Relaxed structures: TaMo15

One point defect at a time was put into TaMo15: Mo vacancy (site 1 of 4); Ta-on-Mo antisite (site 1 of 4); Mo vacancy (site 2 of 4). The perfect cell has 32 atoms. Its lattice was held, and the atoms relaxed.

A neutral Mo vacancy (site 1 of 4) in TaMo15 (Pm-3m), 32-atom cell, relaxed in r2SCAN:
{"group": "Fm-3m", "cell": {"a": 12.633}, "sites": [["Mo", "4b", 0, 0, 0.5], ["Mo", "24d", 0, 0.25, 0.25], ["Mo", "24e", 0, 0, 0.2478], ["Mo", "32f", 0.1235, 0.1235, 0.1235], ["Mo", "32f", 0.1243, 0.1243, 0.3757], ["Ta", "8c", 0.25, 0.25, 0.25]]}

A neutral Mo vacancy (site 1 of 4) in TaMo15 (Pm-3m), 32-atom cell, relaxed in PBEsol:
{"group": "Fm-3m", "cell": {"a": 12.547}, "sites": [["Mo", "4b", 0, 0, 0.5], ["Mo", "24d", 0, 0.25, 0.25], ["Mo", "24e", 0, 0, 0.2479], ["Mo", "32f", 0.1234, 0.1234, 0.1234], ["Mo", "32f", 0.1243, 0.1243, 0.3757], ["Ta", "8c", 0.25, 0.25, 0.25]]}

A neutral Mo vacancy (site 1 of 4) in TaMo15 (Pm-3m), 32-atom cell, relaxed in r2SCAN+SOC:
{"group": "Fm-3m", "cell": {"a": 12.634}, "sites": [["Mo", "4b", 0, 0, 0.5], ["Mo", "24d", 0, 0.25, 0.25], ["Mo", "24e", 0, 0, 0.2478], ["Mo", "32f", 0.1235, 0.1235, 0.1235], ["Mo", "32f", 0.1243, 0.1243, 0.3757], ["Ta", "8c", 0.25, 0.25, 0.25]]}

A neutral Ta-on-Mo antisite (site 1 of 4) in TaMo15 (Pm-3m), 32-atom cell, relaxed in r2SCAN:
{"group": "Fm-3m", "cell": {"a": 12.633}, "sites": [["Mo", "4b", 0, 0, 0.5], ["Mo", "24d", 0, 0.25, 0.25], ["Mo", "24e", 0, 0, 0.2502], ["Mo", "32f", 0.1239, 0.1239, 0.3761], ["Mo", "32f", 0.1253, 0.1253, 0.1253], ["Ta", "4a", 0, 0, 0], ["Ta", "8c", 0.25, 0.25, 0.25]]}

A neutral Ta-on-Mo antisite (site 1 of 4) in TaMo15 (Pm-3m), 32-atom cell, relaxed in PBEsol:
{"group": "Fm-3m", "cell": {"a": 12.547}, "sites": [["Mo", "4b", 0, 0, 0.5], ["Mo", "24d", 0, 0.25, 0.25], ["Mo", "24e", 0, 0, 0.2503], ["Mo", "32f", 0.124, 0.124, 0.376], ["Mo", "32f", 0.1253, 0.1253, 0.1253], ["Ta", "4a", 0, 0, 0], ["Ta", "8c", 0.25, 0.25, 0.25]]}

A neutral Ta-on-Mo antisite (site 1 of 4) in TaMo15 (Pm-3m), 32-atom cell, relaxed in r2SCAN+SOC:
{"group": "Fm-3m", "cell": {"a": 12.634}, "sites": [["Mo", "4b", 0, 0, 0.5], ["Mo", "24d", 0, 0.25, 0.25], ["Mo", "24e", 0, 0, 0.2502], ["Mo", "32f", 0.124, 0.124, 0.376], ["Mo", "32f", 0.1253, 0.1253, 0.1253], ["Ta", "4a", 0, 0, 0], ["Ta", "8c", 0.25, 0.25, 0.25]]}

A neutral Mo vacancy (site 2 of 4) in TaMo15 (Pm-3m), 32-atom cell, relaxed in r2SCAN:
{"group": "I4/mmm", "cell": {"a": 8.933, "c": 12.633}, "sites": [["Mo", "2b", 0, 0, 0.5], ["Mo", "4d", 0, 0.5, 0.25], ["Mo", "4e", 0, 0, 0.2478], ["Mo", "8f", 0.25, 0.25, 0.25], ["Mo", "8h", 0.2472, 0.2472, 0], ["Mo", "16n", 0, 0.2472, 0.125], ["Mo", "16n", 0, 0.2482, 0.3744], ["Ta", "4c", 0, 0.5, 0]]}

A neutral Mo vacancy (site 2 of 4) in TaMo15 (Pm-3m), 32-atom cell, relaxed in PBEsol:
{"group": "I4/mmm", "cell": {"a": 8.872, "c": 12.547}, "sites": [["Mo", "2b", 0, 0, 0.5], ["Mo", "4d", 0, 0.5, 0.25], ["Mo", "4e", 0, 0, 0.2479], ["Mo", "8f", 0.25, 0.25, 0.25], ["Mo", "8h", 0.2473, 0.2473, 0], ["Mo", "16n", 0, 0.247, 0.1249], ["Mo", "16n", 0, 0.2482, 0.3745], ["Ta", "4c", 0, 0.5, 0]]}

A neutral Mo vacancy (site 2 of 4) in TaMo15 (Pm-3m), 32-atom cell, relaxed in r2SCAN+SOC:
{"group": "I4/mmm", "cell": {"a": 8.933, "c": 12.634}, "sites": [["Mo", "2b", 0, 0, 0.5], ["Mo", "4d", 0, 0.5, 0.25], ["Mo", "4e", 0, 0, 0.2478], ["Mo", "8f", 0.25, 0.25, 0.25], ["Mo", "8h", 0.2472, 0.2472, 0], ["Mo", "16n", 0, 0.2472, 0.125], ["Mo", "16n", 0, 0.2482, 0.3744], ["Ta", "4c", 0, 0.5, 0]]}
